Relaxed structures from a DFT study of Si on Mo's site in free-standing monolayer 2H-MoTe2

They can include metastable forms and reference structures, such as a clean host or a free molecule. Learned potentials proposed many of the starting structures, and made any amorphous part.

A slab (Mo80SiTe162, charge -1, net moment 1 μB), relaxed in r2SCAN+rVV10:
243
Lattice="31.8562 0 0 -15.9281 27.5883 0 0 0 20" pbc="T T F"
Te 14.001 26.475 8.01
Te 12.317 23.432 8.068
Te 10.523 26.539 8.068
Te 10.611 2.043 8.232
Te 14.153 2.043 8.213
Te 17.691 2.043 8.2
Te 21.229 2.044 8.185
Te 24.773 2.047 8.176
Te 28.337 2.103 8.177
Te 8.841 5.104 8.237
Te 12.383 5.108 8.22
Te 15.925 5.109 8.207
Te 19.467 5.111 8.198
Te 23.012 5.116 8.193
Te 26.561 5.14 8.205
Te -1.761 5.177 8.213
Te -3.537 8.21 8.21
Te 3.54 8.17 8.237
Te 7.075 8.168 8.232
Te 10.615 8.17 8.22
Te 14.156 8.173 8.209
Te 17.698 8.175 8.203
Te 21.24 8.178 8.2
Te 24.78 8.187 8.201
Te 1.772 11.242 8.222
Te 5.307 11.236 8.221
Te 8.846 11.235 8.213
Te 12.387 11.237 8.207
Te 15.929 11.239 8.203
Te 19.47 11.241 8.202
Te 23.011 11.245 8.203
Te -5.306 11.255 8.206
Te -1.764 11.25 8.215
Te -7.072 14.309 8.203
Te -3.535 14.311 8.208
Te 0.001 14.307 8.212
Te 3.537 14.303 8.209
Te 7.074 14.298 8.204
Te 10.615 14.3 8.2
Te 14.16 14.303 8.198
Te 17.702 14.305 8.201
Te 21.244 14.306 8.203
Te -8.834 17.366 8.206
Te -5.302 17.372 8.208
Te -1.769 17.371 8.206
Te 1.764 17.367 8.202
Te 5.299 17.361 8.196
Te 8.837 17.358 8.19
Te 12.385 17.362 8.185
Te 15.937 17.371 8.193
Te 19.48 17.367 8.201
Te -10.587 20.42 8.21
Te -7.067 20.436 8.215
Te -3.537 20.436 8.212
Te -0.006 20.433 8.202
Te 3.525 20.427 8.192
Te 7.056 20.419 8.175
Te 10.593 20.406 8.16
Te 14.159 20.43 8.176
Te 17.732 20.432 8.205
Te -12.325 23.475 8.213
Te -5.306 23.502 8.222
Te -1.773 23.5 8.209
Te 1.757 23.496 8.196
Te 5.283 23.489 8.175
Te 8.805 23.476 8.151
Te 15.99 23.489 8.177
Te -7.083 26.569 8.238
Te -3.544 26.566 8.221
Te -0.009 26.565 8.204
Te 3.523 26.562 8.19
Te 7.04 26.559 8.16
Te 3.528 2.037 8.301
Te 7.065 2.042 8.267
Te 1.772 5.086 8.275
Te 5.301 5.098 8.267
Te 0.011 8.18 8.25
Te -8.839 23.508 8.25
Te -10.637 26.58 8.275
Te -0.066 2.038 8.389
Te -14.196 26.512 8.389
Mo 14.083 24.442 9.833
Mo 12.281 27.563 9.833
Mo 12.35 21.452 9.942
Mo 10.603 24.514 9.902
Mo 8.825 27.557 9.942
Mo 10.625 -0.002 10.025
Mo 14.161 -0.001 10.007
Mo 17.693 -0.003 9.993
Mo 8.856 3.068 10.038
Mo 12.392 3.065 10.015
Mo 15.928 3.065 10
Mo 19.466 3.064 9.988
Mo 23 3.062 9.974
Mo 26.539 3.073 9.967
Mo 7.085 6.136 10.038
Mo 10.62 6.131 10.019
Mo 14.16 6.132 10.005
Mo 17.699 6.131 9.996
Mo 21.239 6.132 9.989
Mo 24.776 6.144 9.992
Mo -3.533 6.186 10.012
Mo -5.315 9.219 10.002
Mo -1.776 9.223 10.019
Mo 1.783 9.216 10.03
Mo 5.311 9.202 10.025
Mo 8.85 9.199 10.015
Mo 12.39 9.197 10.005
Mo 15.929 9.197 9.998
Mo 19.469 9.197 9.995
Mo 23.008 9.202 9.995
Mo -7.078 12.271 9.999
Mo -3.537 12.274 10.005
Mo 0.002 12.272 10.012
Mo 3.539 12.27 10.012
Mo 7.079 12.264 10.007
Mo 10.618 12.262 10
Mo 14.159 12.262 9.996
Mo 17.7 12.262 9.995
Mo 21.24 12.263 9.996
Mo -8.84 15.323 9.999
Mo -5.305 15.329 10.001
Mo -1.768 15.333 10.004
Mo 1.77 15.331 10.003
Mo 5.306 15.327 9.998
Mo 8.844 15.323 9.992
Mo 12.386 15.326 9.988
Mo 15.929 15.327 9.989
Mo 19.474 15.325 9.995
Mo -10.602 18.376 10.002
Mo -7.067 18.389 10.005
Mo -3.533 18.391 10.004
Mo 0 18.392 9.999
Mo 3.534 18.389 9.992
Mo 7.068 18.388 9.983
Mo 10.609 18.384 9.975
Mo 14.152 18.388 9.974
Mo 17.709 18.385 9.992
Mo -12.337 21.436 10.012
Mo -8.829 21.439 10.019
Mo 8.83 21.436 9.956
Mo 15.931 21.447 9.967
Mo -5.299 21.454 10.012
Mo -1.766 21.456 10.003
Mo 1.765 21.454 9.992
Mo 5.298 21.451 9.977
Mo -7.056 24.524 10.03
Mo -3.532 24.518 10.012
Mo -0.002 24.52 9.998
Mo 3.53 24.516 9.983
Mo 7.051 24.517 9.956
Mo 5.297 27.584 9.975
Mo 3.605 0.017 10.125
Mo 1.817 3.113 10.124
Mo 5.312 3.067 10.079
Mo -1.834 3.223 10.061
Mo -0.002 6.142 10.055
Mo 3.541 6.152 10.053
Mo -14.055 24.389 10.061
Mo -10.61 24.516 10.055
Mo -8.83 27.579 10.053
Si 0.75 0.433 10.302
Te 14.401 26.706 11.277
Te 24.777 2.017 11.746
Te 28.291 1.974 11.731
Te 14.136 20.449 11.747
Te 8.852 23.503 11.721
Te 12.376 23.531 11.715
Te 15.855 23.513 11.731
Te 10.638 26.541 11.715
Te 7.104 2.041 11.847
Te 10.634 2.042 11.819
Te 14.168 2.042 11.801
Te 17.704 2.041 11.787
Te 21.242 2.036 11.773
Te 5.319 5.131 11.847
Te 8.86 5.115 11.826
Te 12.397 5.111 11.806
Te 15.935 5.109 11.794
Te 19.473 5.106 11.784
Te 23.011 5.099 11.776
Te 26.544 5.103 11.776
Te -3.557 8.215 11.811
Te -0.001 8.211 11.819
Te 3.546 8.202 11.835
Te 7.086 8.188 11.819
Te 10.625 8.181 11.806
Te 14.164 8.177 11.796
Te 17.702 8.174 11.79
Te 21.24 8.172 11.786
Te 24.774 8.178 11.791
Te 8.853 11.248 11.801
Te 12.392 11.246 11.794
Te 15.93 11.243 11.79
Te 19.469 11.24 11.789
Te 23.008 11.242 11.79
Te -5.313 11.256 11.797
Te -1.772 11.263 11.809
Te 1.772 11.262 11.814
Te 5.312 11.254 11.807
Te -7.075 14.307 11.796
Te -3.537 14.314 11.799
Te 0.002 14.317 11.801
Te 3.541 14.316 11.8
Te 7.08 14.312 11.794
Te 10.62 14.312 11.787
Te 14.158 14.311 11.784
Te 17.697 14.308 11.786
Te 21.24 14.304 11.79
Te -8.837 17.359 11.797
Te -5.3 17.368 11.799
Te -1.765 17.373 11.798
Te 1.772 17.375 11.793
Te 5.308 17.375 11.786
Te 8.845 17.375 11.777
Te 12.385 17.378 11.773
Te 15.922 17.378 11.777
Te 19.469 17.366 11.791
Te -10.592 20.401 11.811
Te -7.06 20.423 11.809
Te -3.528 20.431 11.801
Te 0.005 20.435 11.793
Te 3.54 20.436 11.781
Te 7.075 20.438 11.769
Te 10.608 20.442 11.757
Te 17.691 20.436 11.776
Te -8.818 23.482 11.819
Te -5.289 23.491 11.814
Te -1.759 23.497 11.8
Te 1.773 23.498 11.786
Te 5.309 23.497 11.769
Te -7.052 26.558 11.835
Te -3.526 26.562 11.807
Te 0.006 26.563 11.794
Te 3.542 26.561 11.777
Te 7.079 26.554 11.757
Te 3.57 2.061 11.922
Te -1.81 5.211 11.874
Te 1.783 5.164 11.879
Te -12.32 23.416 11.874
Te -10.564 26.55 11.879
Te -0.058 2.262 11.99
Te -13.998 26.407 11.99

A slab (Mo35SiTe72, charge -2), relaxed in rev-vdW-DF2:
108
Lattice="21.2289 0 0 -10.6145 18.3848 0 0 0 20" pbc="T T F"
Te 8.671 17.264 7.967
Te 7.03 14.254 8.112
Te 5.244 17.346 8.111
Te 10.602 2.041 8.232
Te 14.154 2.042 8.218
Te 17.711 2.097 8.208
Te 8.835 5.101 8.243
Te 12.385 5.11 8.229
Te 15.935 5.129 8.237
Te -1.766 5.17 8.236
Te -3.531 8.196 8.224
Te 3.529 8.157 8.241
Te 7.068 8.161 8.232
Te 10.618 8.171 8.228
Te 14.161 8.176 8.231
Te -5.282 11.229 8.224
Te -1.765 11.238 8.229
Te 1.756 11.224 8.217
Te 5.288 11.213 8.2
Te 8.846 11.236 8.218
Te 12.41 11.236 8.237
Te -7.021 14.271 8.236
Te -0.016 14.293 8.217
Te 3.508 14.282 8.193
Te 10.672 14.289 8.206
Te -1.786 17.362 8.241
Te 1.741 17.358 8.201
Te 3.501 2.022 8.326
Te 7.049 2.036 8.272
Te 1.757 5.083 8.276
Te 5.288 5.087 8.272
Te 0.004 8.168 8.259
Te -3.538 14.304 8.259
Te -5.333 17.365 8.276
Te -0.091 2.038 8.41
Te -8.894 17.288 8.409
Mo 17.586 -0.001 9.895
Mo 8.795 15.231 9.894
Mo 12.379 3.062 10.027
Mo 15.925 3.069 10.02
Mo 10.614 6.128 10.039
Mo 14.154 6.135 10.037
Mo -3.526 6.19 10.049
Mo -5.294 9.2 10.041
Mo -1.773 9.211 10.049
Mo 1.774 9.206 10.048
Mo 5.299 9.195 10.036
Mo 8.841 9.19 10.027
Mo 12.39 9.19 10.036
Mo -7.018 12.236 10.048
Mo -3.524 12.243 10.049
Mo 3.529 12.243 10.012
Mo 0.003 12.258 10.034
Mo 7.036 12.257 10.001
Mo 10.62 12.258 10.019
Mo -1.754 15.318 10.048
Mo 1.752 15.319 10.012
Mo 5.305 15.32 9.952
Mo 3.519 18.35 10.001
Mo -0.002 18.377 10.036
Mo 5.3 3.06 10.1
Mo 8.844 3.06 10.054
Mo -1.84 3.219 10.097
Mo -0.002 6.14 10.084
Mo 3.528 6.142 10.073
Mo 7.072 6.129 10.054
Mo -8.749 15.181 10.097
Mo -5.298 15.314 10.084
Mo -3.531 18.369 10.073
Mo 1.792 3.133 10.151
Mo -7.003 18.37 10.151
Si 0.757 0.437 10.319
Te 9.117 17.521 11.284
Te 10.628 2.036 11.845
Te 14.16 2.019 11.811
Te 17.674 1.978 11.801
Te 12.389 5.101 11.84
Te 15.928 5.103 11.832
Te 7.077 8.186 11.845
Te 10.612 8.179 11.84
Te 14.155 8.173 11.844
Te 12.383 11.242 11.832
Te 1.778 11.254 11.846
Te 5.303 11.252 11.832
Te 8.829 11.254 11.811
Te 0.021 14.298 11.846
Te 3.556 14.31 11.79
Te 7.077 14.335 11.78
Te 10.55 14.317 11.801
Te 5.337 17.345 11.782
Te 1.781 17.351 11.832
Te 7.093 2.037 11.879
Te 5.31 5.124 11.879
Te 8.851 5.11 11.854
Te -1.807 5.21 11.92
Te 1.779 5.168 11.928
Te -3.541 8.204 11.867
Te 0.004 8.205 11.862
Te 3.543 8.196 11.863
Te -5.281 11.217 11.867
Te -1.752 11.245 11.858
Te -7.007 14.216 11.919
Te -3.507 14.285 11.861
Te -5.249 17.341 11.928
Te -1.745 17.355 11.863
Te 3.55 2.049 11.95
Te -0.071 2.274 12.033
Te -8.679 17.186 12.033

A slab (Mo80SiTe162, charge -2), relaxed in r2SCAN+rVV10:
243
Lattice="31.8562 0 0 -15.9281 27.5883 0 0 0 20" pbc="T T F"
Te 13.967 26.456 7.977
Te 12.339 23.455 8.128
Te 10.554 26.547 8.128
Te 17.694 2.041 8.24
Te 21.236 2.04 8.231
Te 24.783 2.042 8.23
Te 28.341 2.098 8.227
Te 15.926 5.107 8.247
Te 19.471 5.108 8.241
Te 23.017 5.113 8.238
Te -3.537 8.217 8.248
Te 14.156 8.173 8.249
Te 17.7 8.174 8.244
Te 21.243 8.177 8.244
Te 24.784 8.186 8.247
Te 12.386 11.239 8.246
Te 15.929 11.241 8.244
Te 19.472 11.242 8.244
Te 23.013 11.245 8.245
Te -5.305 11.259 8.247
Te -7.071 14.31 8.245
Te -3.534 14.314 8.247
Te 0.001 14.31 8.248
Te 3.535 14.305 8.245
Te 7.072 14.301 8.241
Te 10.615 14.303 8.239
Te 14.159 14.308 8.241
Te 17.703 14.309 8.244
Te 21.245 14.307 8.245
Te -8.831 17.365 8.248
Te -5.299 17.371 8.247
Te -1.768 17.372 8.244
Te 1.764 17.368 8.239
Te 5.298 17.363 8.233
Te 8.837 17.363 8.23
Te 12.385 17.371 8.231
Te 15.937 17.376 8.238
Te 19.482 17.37 8.247
Te -10.581 20.417 8.249
Te -3.535 20.434 8.25
Te -0.005 20.432 8.24
Te 3.525 20.428 8.229
Te 7.057 20.421 8.215
Te 10.596 20.416 8.203
Te 14.16 20.442 8.23
Te -1.773 23.498 8.247
Te 1.758 23.495 8.234
Te 5.285 23.489 8.215
Te 8.813 23.48 8.198
Te 15.987 23.495 8.227
Te -0.008 26.563 8.243
Te 3.527 26.56 8.231
Te 7.05 26.556 8.203
Te 3.511 2.027 8.346
Te 7.054 2.035 8.305
Te 10.606 2.039 8.269
Te 14.152 2.041 8.252
Te 1.76 5.087 8.311
Te 5.29 5.091 8.304
Te 8.834 5.1 8.274
Te 12.38 5.105 8.258
Te 26.565 5.138 8.256
Te -1.766 5.179 8.263
Te 0.005 8.184 8.288
Te 3.533 8.169 8.275
Te 7.069 8.165 8.268
Te 10.611 8.169 8.257
Te 1.769 11.245 8.258
Te 5.304 11.237 8.256
Te 8.843 11.235 8.25
Te -1.765 11.256 8.254
Te -7.063 20.433 8.255
Te 17.732 20.437 8.256
Te -12.326 23.469 8.264
Te -8.838 23.501 8.289
Te -5.306 23.498 8.26
Te -10.642 26.569 8.311
Te -7.087 26.563 8.276
Te -3.545 26.563 8.258
Te -0.088 2.03 8.442
Te -14.214 26.497 8.443
Mo 14.103 24.431 9.898
Mo 10.605 24.515 9.95
Mo 12.281 27.586 9.898
Mo 15.928 3.062 10.039
Mo 19.466 3.06 10.029
Mo 23.002 3.063 10.02
Mo 26.549 3.073 10.021
Mo 14.158 6.129 10.043
Mo 17.699 6.129 10.036
Mo 21.241 6.131 10.033
Mo 24.776 6.145 10.037
Mo -5.311 9.226 10.044
Mo 12.387 9.197 10.043
Mo 15.929 9.197 10.038
Mo 19.47 9.197 10.036
Mo 23.01 9.205 10.038
Mo -7.077 12.273 10.04
Mo -3.536 12.28 10.045
Mo 0.002 12.278 10.049
Mo 3.537 12.272 10.047
Mo 7.076 12.265 10.042
Mo 10.616 12.263 10.038
Mo 14.158 12.263 10.036
Mo 17.7 12.263 10.036
Mo 21.242 12.264 10.038
Mo -8.838 15.323 10.041
Mo -5.302 15.331 10.042
Mo -1.766 15.335 10.042
Mo 1.769 15.333 10.04
Mo 5.304 15.328 10.035
Mo 8.842 15.325 10.03
Mo 12.383 15.328 10.029
Mo 15.93 15.33 10.033
Mo 19.477 15.325 10.038
Mo -10.594 18.376 10.045
Mo -7.061 18.386 10.046
Mo -3.531 18.391 10.043
Mo 0.001 18.393 10.037
Mo 3.532 18.389 10.029
Mo 7.065 18.388 10.021
Mo 10.604 18.389 10.018
Mo 14.155 18.389 10.02
Mo 17.71 18.383 10.037
Mo 5.294 21.449 10.015
Mo 8.828 21.436 9.999
Mo -1.765 21.454 10.041
Mo 1.764 21.453 10.029
Mo 12.341 21.451 9.996
Mo 15.936 21.456 10.021
Mo -3.531 24.516 10.049
Mo -0.002 24.518 10.036
Mo 3.528 24.513 10.022
Mo 7.05 24.515 9.999
Mo -1.768 27.584 10.044
Mo 1.764 27.583 10.031
Mo 5.299 27.577 10.018
Mo 8.82 27.55 9.996
Mo 5.304 3.063 10.116
Mo 8.85 3.063 10.074
Mo 12.388 3.062 10.051
Mo -1.84 3.22 10.105
Mo 7.077 6.133 10.073
Mo 10.616 6.129 10.055
Mo -3.532 6.206 10.056
Mo -0.004 6.154 10.095
Mo 3.533 6.152 10.089
Mo -1.779 9.231 10.059
Mo 1.778 9.221 10.066
Mo 5.307 9.204 10.059
Mo 8.846 9.198 10.05
Mo -12.319 21.426 10.057
Mo -8.823 21.432 10.06
Mo -5.294 21.451 10.051
Mo -14.06 24.385 10.106
Mo -10.601 24.508 10.096
Mo -7.053 24.517 10.068
Mo -8.835 27.572 10.091
Mo -5.304 27.582 10.061
Mo 3.605 -0.002 10.163
Mo 1.801 3.123 10.162
Si 0.728 0.421 10.335
Te 14.41 26.712 11.289
Te 14.165 2.04 11.837
Te 17.704 2.038 11.826
Te 21.245 2.032 11.815
Te 24.781 2.016 11.793
Te 28.297 1.977 11.789
Te 12.392 5.108 11.842
Te 15.933 5.106 11.832
Te 19.475 5.103 11.824
Te 23.014 5.099 11.822
Te 26.55 5.11 11.82
Te 10.62 8.178 11.841
Te 14.161 8.176 11.833
Te 17.702 8.173 11.829
Te 21.242 8.172 11.828
Te 24.778 8.181 11.832
Te 8.849 11.247 11.836
Te 12.388 11.246 11.831
Te 15.929 11.243 11.829
Te 19.47 11.241 11.83
Te 23.01 11.244 11.833
Te -5.311 11.261 11.839
Te -1.77 11.269 11.848
Te 5.309 11.254 11.842
Te -7.072 14.309 11.837
Te -3.535 14.317 11.839
Te 0.003 14.32 11.839
Te 3.54 14.317 11.836
Te 7.077 14.313 11.83
Te 10.616 14.313 11.825
Te 14.156 14.314 11.824
Te 17.698 14.31 11.828
Te 21.243 14.305 11.833
Te -8.832 17.358 11.839
Te -5.296 17.368 11.84
Te -1.762 17.375 11.837
Te 1.772 17.376 11.831
Te 5.306 17.375 11.823
Te 8.842 17.376 11.816
Te 12.382 17.382 11.815
Te 15.923 17.381 11.822
Te 19.473 17.367 11.833
Te -7.054 20.42 11.849
Te -3.525 20.43 11.84
Te 0.006 20.434 11.831
Te 3.538 20.435 11.819
Te 7.072 20.438 11.808
Te 10.602 20.443 11.806
Te 17.7 20.438 11.82
Te 14.136 20.453 11.793
Te -1.759 23.495 11.837
Te 1.772 23.496 11.824
Te 5.308 23.494 11.809
Te 8.852 23.503 11.767
Te 12.378 23.528 11.762
Te 15.861 23.516 11.789
Te 7.077 26.548 11.806
Te 10.637 26.543 11.763
Te -3.528 26.559 11.844
Te 0.006 26.561 11.831
Te 3.541 26.557 11.817
Te 7.094 2.036 11.882
Te 10.628 2.039 11.854
Te 5.31 5.127 11.881
Te 8.852 5.111 11.86
Te -1.811 5.216 11.91
Te 1.775 5.167 11.919
Te -3.554 8.226 11.857
Te -0.004 8.217 11.86
Te 3.541 8.202 11.868
Te 7.079 8.185 11.853
Te 1.771 11.265 11.851
Te -10.582 20.397 11.858
Te -12.317 23.412 11.91
Te -8.814 23.476 11.861
Te -5.287 23.489 11.853
Te -10.567 26.543 11.921
Te -7.055 26.554 11.87
Te 3.556 2.053 11.953
Te -0.071 2.263 12.023
Te -14.004 26.396 12.023
